Relaxed structures: F-43m ZnS(110) on Pnma CsPbBr3(010)

6 cells of ZnS(110) on 2 of CsPbBr3(010), with [1-10] along [001]; the film is strained by +4.6% and +4.5% in the plane and −2.8% along its normal. The learned potential PET-MAD placed the film on the substrate, for up to three pairs of terminations. DFT then relaxed up to 6 Å on each side of the interface, with the rest of the substrate held and the rest of the film rigid, and the same atoms of each slab alone.

The interface (48 Br, 16 Cs, 16 Pb, 60 S and 60 Zn atoms), relaxed in r2SCAN+rVV10:
200
Lattice="7.9385 0 0 0 16.858 0 0 0 53.76" pbc="T T F"
Br 0.334 0.029 6.938
Br 3.622 4.257 6.942
Br 0.334 8.458 6.938
Br 3.622 12.686 6.942
Cs 7.91 3.66 7.225
Cs 4.011 7.874 7.225
Cs 7.91 12.089 7.225
Cs 4.011 16.303 7.225
Br 5.485 1.664 9.544
Br 6.424 5.88 9.546
Br 5.485 10.093 9.544
Br 6.424 14.309 9.546
Pb 3.96 4.213 9.865
Pb 0.011 8.424 9.861
Pb 3.96 12.642 9.865
Pb 0.011 16.853 9.861
Br 1.503 2.573 10.334
Br 2.468 6.785 10.334
Br 1.503 11.002 10.334
Br 2.468 15.214 10.334
Cs 3.791 0.582 12.896
Br 4.482 4.184 12.896
Cs 0.179 4.796 12.896
Br 7.426 8.398 12.896
Cs 3.791 9.011 12.896
Br 4.482 12.613 12.896
Cs 0.179 13.225 12.896
Br 7.426 16.827 12.896
Br 1.507 2.561 15.427
Br 2.463 6.776 15.427
Br 1.507 10.99 15.427
Br 2.463 15.204 15.427
Pb 0 0 15.835
Pb 3.969 4.215 15.835
Pb 0 8.429 15.835
Pb 3.969 12.643 15.835
Br 5.476 1.653 16.244
Br 6.432 5.868 16.244
Br 5.476 10.083 16.244
Br 6.432 14.297 16.244
Br 0.513 0.031 18.775
Cs 7.76 3.633 18.775
Br 3.457 4.245 18.775
Cs 4.148 7.847 18.775
Br 0.513 8.46 18.775
Cs 7.76 12.062 18.775
Br 3.457 12.674 18.775
Cs 4.148 16.276 18.775
Br 5.476 1.653 21.306
Br 6.432 5.868 21.306
Br 5.476 10.083 21.306
Br 6.432 14.297 21.306
Pb 0 0 21.714
Pb 3.969 4.215 21.714
Pb 0 8.429 21.714
Pb 3.969 12.643 21.714
Br 1.507 2.561 22.122
Br 2.463 6.776 22.122
Br 1.507 10.99 22.122
Br 2.463 15.204 22.122
Cs 3.775 9.12 24.486
Br 7.372 9.435 24.682
Br 4.346 12.904 24.678
Cs 0.172 13.127 24.706
Br 7.521 16.815 24.728
Br 3.955 3.574 24.757
Cs 7.702 3.775 24.78
Cs 3.807 16.814 25.249
Br 5.895 6.446 26.11
Br 1.89 6.501 26.068
Pb 7.835 8.254 27.236
Br 1.769 10.777 27.188
Pb 3.845 4.841 27.442
Pb 4.193 12.071 27.701
Br 5.807 2.488 27.791
Pb 7.856 0.1 27.851
Br 1.557 2.903 27.928
Br 1.865 14.624 27.996
Br 5.736 14.963 28.208
Br 5.179 9.353 28.28
S 3.608 0.828 30.139
S 3.592 6.573 30.108
S 7.554 6.644 30.054
S 7.57 12.215 30.077
Zn 5.541 2.037 30.314
S 3.664 12.405 30.349
Zn 1.546 13.484 30.28
S 7.641 0.966 30.424
Zn 1.757 2.145 30.37
Zn 5.55 7.845 30.363
Zn 5.759 13.568 30.437
Zn 1.613 7.623 30.608
S 5.598 3.785 31.909
Zn 7.564 5.144 31.893
Zn 7.579 10.838 31.919
S 1.638 3.831 31.97
Zn 3.634 5.136 31.962
S 5.62 9.439 32.036
S 1.643 9.453 31.982
Zn 3.656 10.75 32.002
S 1.643 15.022 32.044
Zn 3.607 16.397 32.013
S 5.621 15.091 32.133
Zn 7.628 16.316 32.167
Zn 1.648 2.365 33.849
Zn 5.601 2.364 33.834
S 3.63 6.607 33.835
S 7.599 6.591 33.812
S 3.621 1.017 33.871
S 7.599 1.037 33.912
Zn 1.64 7.966 33.866
Zn 5.623 7.952 33.87
S 3.625 12.215 33.87
S 7.599 12.215 33.855
Zn 5.613 13.546 33.896
Zn 1.643 13.557 33.872
S 1.643 3.808 35.702
S 5.612 3.808 35.702
Zn 3.629 5.157 35.702
Zn 7.598 5.157 35.702
S 1.643 9.427 35.702
S 5.612 9.427 35.702
Zn 3.629 10.776 35.702
Zn 7.598 10.776 35.702
S 1.643 15.047 35.702
S 5.612 15.047 35.702
Zn 3.629 16.395 35.702
Zn 7.598 16.395 35.702
S 3.627 0.998 37.547
S 7.597 0.998 37.547
Zn 1.644 2.347 37.547
Zn 5.613 2.347 37.547
S 3.627 6.618 37.547
S 7.597 6.618 37.547
Zn 1.644 7.966 37.547
Zn 5.613 7.966 37.547
S 3.627 12.237 37.547
S 7.597 12.237 37.547
Zn 1.644 13.586 37.547
Zn 5.613 13.586 37.547
S 1.643 3.808 39.392
S 5.612 3.808 39.392
Zn 3.629 5.157 39.392
Zn 7.598 5.157 39.392
S 1.643 9.427 39.392
S 5.612 9.427 39.392
Zn 3.629 10.776 39.392
Zn 7.598 10.776 39.392
S 1.643 15.047 39.392
S 5.612 15.047 39.392
Zn 3.629 16.395 39.392
Zn 7.598 16.395 39.392
S 3.627 0.998 41.237
S 7.597 0.998 41.237
Zn 1.644 2.347 41.237
Zn 5.613 2.347 41.237
S 3.627 6.618 41.237
S 7.597 6.618 41.237
Zn 1.644 7.966 41.237
Zn 5.613 7.966 41.237
S 3.627 12.237 41.237
S 7.597 12.237 41.237
Zn 1.644 13.586 41.237
Zn 5.613 13.586 41.237
S 1.643 3.791 43.092
S 5.612 3.791 43.092
Zn 3.629 5.147 43.057
Zn 7.599 5.147 43.057
S 1.643 9.41 43.092
S 5.612 9.41 43.092
Zn 3.629 10.766 43.057
Zn 7.599 10.766 43.057
S 1.643 15.03 43.092
S 5.612 15.03 43.092
Zn 3.629 16.385 43.057
Zn 7.599 16.385 43.057
S 3.627 0.992 44.933
S 7.596 0.992 44.933
S 3.627 6.611 44.933
S 7.596 6.611 44.933
S 3.627 12.231 44.933
S 7.596 12.231 44.933
Zn 1.645 2.334 44.991
Zn 5.614 2.334 44.991
Zn 1.645 7.953 44.991
Zn 5.614 7.953 44.991
Zn 1.645 13.572 44.991
Zn 5.614 13.572 44.991
Zn 3.624 4.763 46.309
Zn 7.594 4.763 46.309
Zn 3.624 10.382 46.309
Zn 7.594 10.382 46.309
Zn 3.624 16.002 46.309
Zn 7.594 16.002 46.309
S 1.641 3.752 46.826
S 5.61 3.752 46.826
S 1.641 9.372 46.826
S 5.61 9.372 46.826
S 1.641 14.991 46.826
S 5.61 14.991 46.826

The strained slab of F-43m ZnS(110) alone (60 S and 60 Zn atoms), relaxed in r2SCAN+rVV10:
120
Lattice="7.9385 0 0 0 16.858 0 0 0 30.24" pbc="T T F"
S 3.626 0.948 6.766
S 7.596 0.947 6.766
S 3.626 6.567 6.765
S 7.596 6.567 6.766
S 3.625 12.187 6.765
S 7.595 12.187 6.766
Zn 1.641 1.959 7.28
Zn 5.611 1.957 7.281
Zn 1.641 7.578 7.281
Zn 5.61 7.577 7.282
Zn 1.64 13.198 7.28
Zn 5.61 13.197 7.281
Zn 3.631 5.146 8.597
Zn 7.6 5.146 8.596
Zn 3.631 10.766 8.596
Zn 7.6 10.766 8.598
Zn 3.63 16.386 8.598
Zn 7.6 16.385 8.598
S 1.644 3.805 8.658
S 5.614 3.804 8.658
S 1.644 9.425 8.658
S 5.613 9.425 8.658
S 1.645 15.045 8.658
S 5.612 15.045 8.658
S 3.628 0.984 10.499
S 7.598 0.985 10.499
Zn 1.646 2.34 10.529
Zn 5.615 2.339 10.53
S 3.628 6.603 10.498
S 7.598 6.602 10.497
Zn 1.645 7.958 10.53
Zn 5.616 7.958 10.53
S 3.628 12.223 10.497
S 7.597 12.223 10.499
Zn 1.646 13.578 10.529
Zn 5.615 13.578 10.529
S 1.644 3.811 12.351
S 5.613 3.811 12.351
Zn 3.63 5.16 12.352
Zn 7.599 5.16 12.352
S 1.644 9.431 12.351
S 5.613 9.431 12.351
Zn 3.63 10.779 12.352
Zn 7.599 10.779 12.352
S 1.644 15.05 12.351
S 5.613 15.05 12.351
Zn 3.63 16.399 12.352
Zn 7.599 16.399 12.352
S 3.629 1.002 14.196
S 7.598 1.002 14.196
Zn 1.645 2.35 14.197
Zn 5.614 2.35 14.197
S 3.629 6.621 14.196
S 7.598 6.621 14.196
Zn 1.645 7.97 14.197
Zn 5.614 7.97 14.197
S 3.629 12.24 14.196
S 7.598 12.24 14.196
Zn 1.645 13.589 14.197
Zn 5.614 13.589 14.197
S 1.644 3.811 16.041
S 5.613 3.811 16.041
Zn 3.63 5.16 16.042
Zn 7.599 5.16 16.042
S 1.644 9.431 16.041
S 5.613 9.431 16.041
Zn 3.63 10.779 16.042
Zn 7.599 10.779 16.042
S 1.644 15.05 16.041
S 5.613 15.05 16.041
Zn 3.63 16.399 16.042
Zn 7.599 16.399 16.042
S 3.629 1.002 17.886
S 7.598 1.002 17.886
Zn 1.645 2.35 17.887
Zn 5.614 2.35 17.887
S 3.629 6.621 17.886
S 7.598 6.621 17.886
Zn 1.645 7.97 17.887
Zn 5.614 7.97 17.887
S 3.629 12.24 17.886
S 7.598 12.24 17.886
Zn 1.645 13.589 17.887
Zn 5.614 13.589 17.887
S 1.644 3.794 19.742
S 5.613 3.794 19.742
Zn 3.631 5.15 19.706
Zn 7.6 5.15 19.706
S 1.644 9.413 19.742
S 5.613 9.413 19.742
Zn 3.631 10.769 19.706
Zn 7.6 10.769 19.706
S 1.644 15.033 19.742
S 5.613 15.033 19.742
Zn 3.631 16.388 19.706
Zn 7.6 16.388 19.706
S 3.628 0.995 21.583
S 7.597 0.995 21.583
Zn 1.646 2.337 21.641
Zn 5.615 2.337 21.641
S 3.628 6.614 21.583
S 7.597 6.614 21.583
Zn 1.646 7.956 21.641
Zn 5.615 7.956 21.641
S 3.628 12.234 21.583
S 7.597 12.234 21.583
Zn 1.646 13.576 21.641
Zn 5.615 13.576 21.641
Zn 3.626 4.766 22.959
Zn 7.595 4.766 22.959
Zn 3.626 10.385 22.959
Zn 7.595 10.385 22.959
Zn 3.626 16.005 22.959
Zn 7.595 16.005 22.959
S 1.642 3.756 23.475
S 5.611 3.756 23.475
S 1.642 9.375 23.475
S 5.611 9.375 23.475
S 1.642 14.994 23.475
S 5.611 14.994 23.475

The interface (48 Br, 16 Cs, 16 Pb, 60 S and 60 Zn atoms), relaxed in r2SCAN+rVV10:
200
Lattice="7.9385 0 0 0 16.858 0 0 0 53.76" pbc="T T F"
Br 1.505 2.503 6.996
Br 2.477 6.724 6.996
Br 1.505 10.932 6.996
Br 2.477 15.153 6.996
Pb 3.928 4.142 7.218
Pb 0.044 8.354 7.218
Pb 3.928 12.571 7.218
Pb 0.044 16.783 7.218
Br 5.606 1.722 7.777
Br 6.309 5.936 7.784
Br 5.606 10.151 7.777
Br 6.309 14.365 7.784
Br 0.515 0.004 10.044
Br 3.457 4.221 10.048
Br 0.515 8.433 10.044
Br 3.457 12.65 10.048
Cs 7.768 3.653 10.095
Cs 4.153 7.87 10.094
Cs 7.768 12.082 10.095
Cs 4.153 16.299 10.094
Br 5.476 1.653 12.641
Br 6.432 5.868 12.641
Br 5.476 10.083 12.641
Br 6.432 14.297 12.641
Pb 0 0 13.049
Pb 3.969 4.215 13.049
Pb 0 8.429 13.049
Pb 3.969 12.643 13.049
Br 1.507 2.561 13.457
Br 2.463 6.776 13.457
Br 1.507 10.99 13.457
Br 2.463 15.204 13.457
Cs 3.791 0.582 15.988
Br 4.482 4.184 15.988
Cs 0.179 4.796 15.988
Br 7.426 8.398 15.988
Cs 3.791 9.011 15.988
Br 4.482 12.613 15.988
Cs 0.179 13.225 15.988
Br 7.426 16.827 15.988
Br 1.507 2.561 18.519
Br 2.463 6.776 18.519
Br 1.507 10.99 18.519
Br 2.463 15.204 18.519
Pb 0 0 18.927
Pb 3.969 4.215 18.927
Pb 0 8.429 18.927
Pb 3.969 12.643 18.927
Br 5.476 1.653 19.336
Br 6.432 5.868 19.336
Br 5.476 10.083 19.336
Br 6.432 14.297 19.336
Br 0.513 0.031 21.867
Cs 7.76 3.633 21.867
Br 3.457 4.245 21.867
Cs 4.148 7.847 21.867
Br 0.513 8.46 21.867
Cs 7.76 12.062 21.867
Br 3.457 12.674 21.867
Cs 4.148 16.276 21.867
Br 5.635 10.159 24.14
Br 6.478 14.336 24.375
Br 5.498 1.545 24.572
Br 6.197 5.96 24.605
Br 1.761 10.755 24.649
Pb 0.009 8.464 24.72
Pb 3.89 4.049 24.89
Br 2.198 6.47 24.872
Pb 4.058 12.582 24.884
Pb 0.099 16.77 24.964
Br 2.548 15.176 25.177
Br 1.421 2.562 25.564
Cs 4.178 8.391 27.029
Cs 0.121 12.708 27.218
Br 4.234 11.843 27.598
Br 7.901 9.256 27.651
Cs 3.982 0.373 27.759
Cs 0.18 5.387 27.817
Br 4.141 4.7 27.938
Br 7.831 16.262 28.036
S 2.064 2.304 30.053
S 6.016 2.287 30.058
S 2.095 7.832 30.084
S 5.958 7.816 30.122
S 2.017 13.628 30.063
S 6.072 13.608 30.093
Zn 4.049 3.552 30.239
Zn 0.05 8.965 30.244
Zn 0.061 14.912 30.274
Zn 4.048 14.494 30.575
Zn 0.065 3.195 30.656
Zn 4.027 8.912 30.669
S 0.07 10.711 31.833
Zn 2 12.126 31.84
Zn 2.071 0.885 31.901
Zn 6.016 0.875 31.905
S 0.068 5.118 31.937
Zn 2.076 6.448 31.937
S 4.033 10.801 31.936
Zn 6.074 12.111 31.858
S 4.041 16.388 31.921
S 4.032 5.106 31.967
Zn 5.991 6.435 31.963
S 0.077 16.447 31.99
S 2.056 2.322 33.795
S 6.021 2.322 33.794
Zn 0.07 3.657 33.831
Zn 4.037 3.652 33.81
S 2.054 7.944 33.786
S 6.024 7.948 33.795
Zn 0.072 9.309 33.763
Zn 4.037 9.306 33.809
S 2.049 13.547 33.769
S 6.028 13.548 33.777
Zn 0.071 14.908 33.79
Zn 4.039 14.901 33.807
Zn 2.056 0.866 35.632
Zn 6.025 0.866 35.632
S 0.07 5.136 35.632
S 4.039 5.136 35.632
Zn 2.056 6.485 35.632
Zn 6.025 6.485 35.632
S 0.07 10.756 35.632
S 4.039 10.756 35.632
Zn 2.056 12.105 35.632
Zn 6.025 12.105 35.632
S 0.07 16.375 35.632
S 4.039 16.375 35.632
S 2.054 2.327 37.477
S 6.024 2.327 37.477
Zn 0.071 3.676 37.477
Zn 4.04 3.676 37.477
S 2.054 7.946 37.477
S 6.024 7.946 37.477
Zn 0.071 9.295 37.477
Zn 4.04 9.295 37.477
S 2.054 13.566 37.477
S 6.024 13.566 37.477
Zn 0.071 14.914 37.477
Zn 4.04 14.914 37.477
Zn 2.056 0.866 39.322
Zn 6.025 0.866 39.322
S 0.07 5.136 39.322
S 4.039 5.136 39.322
Zn 2.056 6.485 39.322
Zn 6.025 6.485 39.322
S 0.07 10.756 39.322
S 4.039 10.756 39.322
Zn 2.056 12.105 39.322
Zn 6.025 12.105 39.322
S 0.07 16.375 39.322
S 4.039 16.375 39.322
S 2.054 2.327 41.167
S 6.024 2.327 41.167
Zn 0.071 3.676 41.167
Zn 4.04 3.676 41.167
S 2.054 7.946 41.167
S 6.024 7.946 41.167
Zn 0.071 9.295 41.167
Zn 4.04 9.295 41.167
S 2.054 13.566 41.167
S 6.024 13.566 41.167
Zn 0.071 14.914 41.167
Zn 4.04 14.914 41.167
Zn 2.056 0.856 42.987
Zn 6.026 0.856 42.987
S 0.07 5.119 43.022
S 4.039 5.119 43.022
Zn 2.056 6.475 42.987
Zn 6.026 6.475 42.987
S 0.07 10.739 43.022
S 4.039 10.739 43.022
Zn 2.056 12.095 42.987
Zn 6.026 12.095 42.987
S 0.07 16.358 43.022
S 4.039 16.358 43.022
S 2.054 2.321 44.863
S 6.023 2.321 44.863
Zn 0.071 3.662 44.921
Zn 4.041 3.662 44.921
S 2.054 7.94 44.863
S 6.023 7.94 44.863
Zn 0.071 9.282 44.921
Zn 4.041 9.282 44.921
S 2.054 13.559 44.863
S 6.023 13.559 44.863
Zn 0.071 14.901 44.921
Zn 4.041 14.901 44.921
Zn 2.051 0.472 46.239
Zn 6.021 0.472 46.239
Zn 2.051 6.091 46.239
Zn 6.021 6.091 46.239
Zn 2.051 11.711 46.239
Zn 6.021 11.711 46.239
S 0.068 5.081 46.756
S 4.037 5.081 46.756
S 0.068 10.7 46.756
S 4.037 10.7 46.756
S 0.068 16.32 46.756
S 4.037 16.32 46.756
